Relaxed point defects in Ge2TaNb3Te8 (P1)

Each is one defect in a periodic cell, named by the atoms that it adds and removes. Nearby atoms may have rearranged, and its site needn't be the most stable one. Unless it was free, the lattice is the bulk crystal's, which may come from another functional.

Te in place of one Ta atom (Ge8Nb12Ta3Te33, charge -3), loosely relaxed in r2SCAN+rVV10:
56
Lattice="5.4989 5.9537 -7.1986 -7.4592 5.9423 -7.1923 -5.4849 9.9208 7.1929" pbc="T T T"
Te -2.371 9.029 -9.095
Te 0.399 10.821 -9.119
Te -2.824 12.976 -9.107
Te -5.61 14.851 -9.098
Nb -3.436 7.15 -7.202
Nb 2.994 7.2 -7.222
Ta -0.266 8.687 -7.22
Te -7.003 8.773 -7.181
Ge -4.281 9.849 -7.178
Nb -1.67 11.173 -7.205
Nb -4.932 12.651 -7.187
Ge -7.436 13.883 -7.183
Ge -0.98 13.873 -7.21
Nb -3.512 15.154 -7.196
Ta -6.764 16.578 -7.187
Te -2.787 4.981 -5.284
Te 3.666 4.993 -5.285
Te -5.537 6.735 -5.299
Te 0.888 6.886 -5.342
Te -2.343 9.014 -5.305
Te 0.417 10.81 -5.319
Te -2.807 12.965 -5.29
Te -5.587 14.862 -5.278
Te -8.844 16.905 -5.284
Te -6.046 18.726 -5.289
Te -6.035 11.079 -5.148
Te -1.608 3.152 -2.121
Te 1.42 5.092 -2.005
Te -1.85 7.038 -1.913
Te -4.634 8.862 -1.918
Te -7.836 10.977 -1.902
Te -1.385 10.961 -1.912
Te -5.046 12.8 -1.909
Te 1.415 12.765 -1.905
Te -8.284 14.892 -1.932
Te -1.818 14.907 -1.925
Te -11.031 16.651 -1.915
Te -4.6 16.792 -1.906
Ge -3.204 3.943 -0.044
Nb -0.722 5.283 0.006
Nb -3.941 6.661 -0.014
Nb -2.53 9.182 -0.003
Ta -5.762 10.633 -0.007
Ge -9.685 11.878 0.009
Ge -3.228 11.882 -0.002
Nb -7.133 13.133 -0.004
Nb -0.699 13.117 -0.003
Nb -10.356 14.534 -0.001
Nb -3.887 14.609 -0.006
Ge 0.013 15.758 -0.023
Ge -6.454 15.881 -0.021
Te -1.869 7.027 1.911
Te -4.639 8.846 1.895
Te -7.821 10.961 1.909
Te -5.041 12.8 1.9
Te -1.591 3.158 2.077

Te in place of one Nb atom (Ge8Nb11Ta4Te33, charge +1), loosely relaxed in r2SCAN+rVV10:
56
Lattice="5.4989 5.9537 -7.1986 -7.4592 5.9423 -7.1923 -5.4849 9.9208 7.1929" pbc="T T T"
Te -3.55 11.077 -12.27
Te -2.393 9.015 -9.083
Te 0.4 10.85 -9.101
Te -2.816 13.002 -9.078
Te -5.597 14.834 -9.086
Ge 5.485 5.966 -7.188
Nb 2.841 7.147 -7.2
Nb -3.57 7.228 -7.192
Ta -6.777 8.645 -7.187
Ta -0.296 8.667 -7.197
Ge -4.229 9.924 -7.192
Ge 2.219 9.89 -7.205
Nb -1.665 11.202 -7.189
Nb -4.906 12.63 -7.188
Ge -7.439 13.842 -7.192
Nb -3.511 15.178 -7.181
Ta -6.764 16.586 -7.191
Te -2.911 5.065 -5.28
Te -5.628 6.906 -5.275
Te -2.393 9.014 -5.298
Te -6.067 10.824 -5.292
Te 0.411 10.839 -5.297
Te -2.829 12.972 -5.281
Te -5.606 14.823 -5.289
Te -8.83 16.891 -5.276
Te -6.049 18.754 -5.298
Te 0.767 6.97 -5.249
Te -1.56 15.077 -2.134
Te -4.715 16.909 -1.967
Te -1.412 3.015 -1.867
Te 1.389 4.887 -1.896
Te -1.844 6.96 -1.926
Te -4.608 8.862 -1.886
Te -1.376 10.949 -1.909
Te -7.84 11 -1.909
Te -5.147 12.82 -1.912
Te 1.406 12.804 -1.9
Te -8.402 14.995 -1.921
Te -11.113 16.843 -1.911
Nb -0.709 5.2 0.004
Nb -3.928 6.644 0.003
Ge -6.466 7.948 0.019
Nb -2.483 9.08 0.002
Ta -5.753 10.699 0.002
Ge -3.173 11.597 0.017
Ge -9.718 11.922 0.003
Nb -7.242 13.234 -0.01
Nb -0.671 13.173 -0.004
Te -3.425 14.303 -0.032
Nb -10.436 14.623 0
Ge -6.479 15.854 -0.012
Te -1.422 3.012 1.866
Te -1.848 6.947 1.93
Te -4.6 8.855 1.897
Te -7.839 11.031 1.911
Te -5.139 12.857 1.894

Te in place of one Nb atom (Ge8Nb11Ta4Te33, charge -1), relaxed in r2SCAN+rVV10:
56
Lattice="5.4989 5.9537 -7.1986 -7.4592 5.9423 -7.1923 -5.4849 9.9208 7.1929" pbc="T T T"
Te -3.52 11.094 -12.261
Te -2.392 9.012 -9.096
Te 0.4 10.854 -9.098
Te -2.84 12.991 -9.08
Te -5.634 14.827 -9.084
Ge -7.423 5.959 -7.189
Nb -3.51 7.197 -7.195
Nb 2.969 7.256 -7.211
Ta -6.761 8.664 -7.196
Ta -0.298 8.674 -7.199
Ge -4.224 9.906 -7.195
Ge 2.243 9.921 -7.21
Nb -1.681 11.197 -7.19
Nb -4.932 12.62 -7.186
Ge -1.007 13.876 -7.172
Nb -3.56 15.148 -7.176
Ta -6.8 16.59 -7.186
Ge -4.231 17.854 -7.191
Te -2.871 5.025 -5.277
Te -5.59 6.905 -5.288
Te 0.795 6.989 -5.27
Te -8.84 8.999 -5.296
Te -2.392 9.009 -5.293
Te -6.061 10.824 -5.285
Te 0.411 10.842 -5.304
Te -2.854 12.954 -5.269
Te -5.646 14.806 -5.277
Te -8.858 16.897 -5.284
Te -6.074 18.752 -5.305
Te -1.532 15.101 -2.148
Te -4.695 16.927 -1.953
Te -1.375 3.064 -1.91
Te 1.396 4.896 -1.911
Te -1.847 6.994 -1.923
Te -4.647 8.838 -1.894
Te -7.898 10.963 -1.897
Te -1.399 10.957 -1.9
Te -5.102 12.677 -1.886
Te 1.386 12.8 -1.889
Te -8.363 14.95 -1.921
Te -11.074 16.836 -1.906
Nb -0.695 5.23 -0.002
Nb -3.929 6.654 0.001
Ge -0.009 7.924 0.006
Nb -2.517 9.131 0
Ta -5.844 10.589 0.009
Ge -3.256 11.698 0.009
Nb -7.212 13.162 -0.003
Nb -0.698 13.186 -0.005
Nb -10.412 14.612 0.002
Te -3.401 14.576 -0.02
Ge -6.445 15.833 -0.012
Te -1.849 6.975 1.924
Te -4.63 8.833 1.908
Te -7.901 10.989 1.911
Te -5.095 12.696 1.881

Te in place of one Nb atom (Ge8Nb11Ta4Te33, charge -3), loosely relaxed in r2SCAN+rVV10:
56
Lattice="5.4989 5.9537 -7.1986 -7.4592 5.9423 -7.1923 -5.4849 9.9208 7.1929" pbc="T T T"
Te -2.37 8.999 -9.104
Te 0.401 10.894 -9.115
Te -2.83 12.981 -9.083
Te -5.624 14.813 -9.065
Nb -3.525 7.204 -7.205
Nb 2.975 7.28 -7.223
Ta -6.761 8.638 -7.202
Ta -0.248 8.682 -7.218
Ge -4.216 9.895 -7.208
Nb -1.664 11.187 -7.2
Nb -4.915 12.603 -7.185
Ge -7.461 13.863 -7.171
Ge -0.989 13.881 -7.177
Nb -3.548 15.13 -7.16
Ta -6.775 16.576 -7.162
Ge -4.214 17.844 -7.165
Te -2.82 5.059 -5.3
Te -5.604 6.861 -5.306
Te -8.824 9.001 -5.298
Te -2.36 8.998 -5.314
Te -6.043 10.798 -5.291
Te 0.417 10.871 -5.303
Te -2.837 12.934 -5.274
Te -5.633 14.777 -5.258
Te -8.841 16.879 -5.259
Te -6.065 18.75 -5.299
Te 0.861 7.133 -5.173
Te 3.865 5.094 -5.126
Te -1.638 15.024 -2.082
Te -4.626 17.114 -2.096
Te -1.353 3.068 -1.924
Te 1.403 4.879 -1.914
Te -1.829 7.009 -1.907
Te -4.621 8.849 -1.898
Te -7.896 10.902 -1.904
Te -1.377 10.925 -1.897
Te -5.144 12.665 -1.905
Te 1.401 12.777 -1.867
Te -8.323 14.966 -1.908
Te -11.096 16.78 -1.904
Ge -3.247 3.979 -0.02
Nb -0.689 5.218 -0.001
Nb -3.926 6.665 0
Nb -2.518 9.161 0.015
Ta -5.82 10.582 0.007
Ge -3.204 11.829 0.019
Nb -7.272 13.083 -0.004
Nb -0.701 13.123 0.006
Nb -10.413 14.621 0.002
Te -3.795 14.807 -0.039
Ge -6.425 15.79 -0.029
Ge -0.026 15.84 0.001
Te -1.838 6.98 1.926
Te -4.623 8.836 1.921
Te -7.866 10.928 1.942
Te -5.129 12.688 1.891

Te in place of one Nb atom (Ge8Nb11Ta4Te33, charge -2, atomic moments summing to 0.7 μB), loosely relaxed in r2SCAN+rVV10:
56
Lattice="5.4989 5.9537 -7.1986 -7.4592 5.9423 -7.1923 -5.4849 9.9208 7.1929" pbc="T T T"
Te -2.375 9 -9.101
Te 0.406 10.879 -9.103
Te -2.829 12.977 -9.084
Te -5.625 14.811 -9.074
Nb -3.522 7.199 -7.204
Nb 2.97 7.277 -7.214
Ta -6.762 8.642 -7.201
Ta -0.263 8.68 -7.208
Ge -4.217 9.897 -7.204
Nb -1.667 11.189 -7.194
Nb -4.916 12.605 -7.184
Ge -7.461 13.865 -7.176
Ge -0.99 13.882 -7.173
Nb -3.55 15.128 -7.168
Ta -6.778 16.575 -7.173
Ge -4.222 17.842 -7.178
Te -2.834 5.041 -5.288
Te -5.594 6.878 -5.297
Te -8.826 8.995 -5.295
Te -2.372 8.995 -5.308
Te -6.046 10.801 -5.289
Te 0.419 10.859 -5.303
Te -2.839 12.937 -5.269
Te -5.634 14.782 -5.265
Te -8.843 16.882 -5.263
Te -6.065 18.748 -5.3
Te 0.838 7.089 -5.2
Te 3.872 5.106 -5.134
Te -1.612 15.043 -2.078
Te -4.646 17.053 -2.047
Te -1.36 3.062 -1.918
Te 1.405 4.881 -1.912
Te -1.834 7.005 -1.91
Te -4.628 8.851 -1.895
Te -7.894 10.914 -1.897
Te -1.379 10.933 -1.906
Te -5.136 12.67 -1.909
Te 1.398 12.784 -1.882
Te -8.335 14.952 -1.92
Te -11.086 16.801 -1.909
Ge -3.242 3.98 -0.014
Nb -0.685 5.221 0.001
Nb -3.924 6.667 0.004
Nb -2.517 9.161 0.01
Ta -5.818 10.59 0.009
Ge -3.205 11.827 0.014
Nb -7.248 13.104 -0.004
Nb -0.693 13.13 0.002
Nb -10.415 14.616 0
Te -3.757 14.782 -0.035
Ge -6.45 15.816 -0.026
Ge 0.002 15.851 0.001
Te -1.838 6.981 1.924
Te -4.622 8.842 1.92
Te -7.88 10.939 1.924
Te -5.121 12.697 1.896
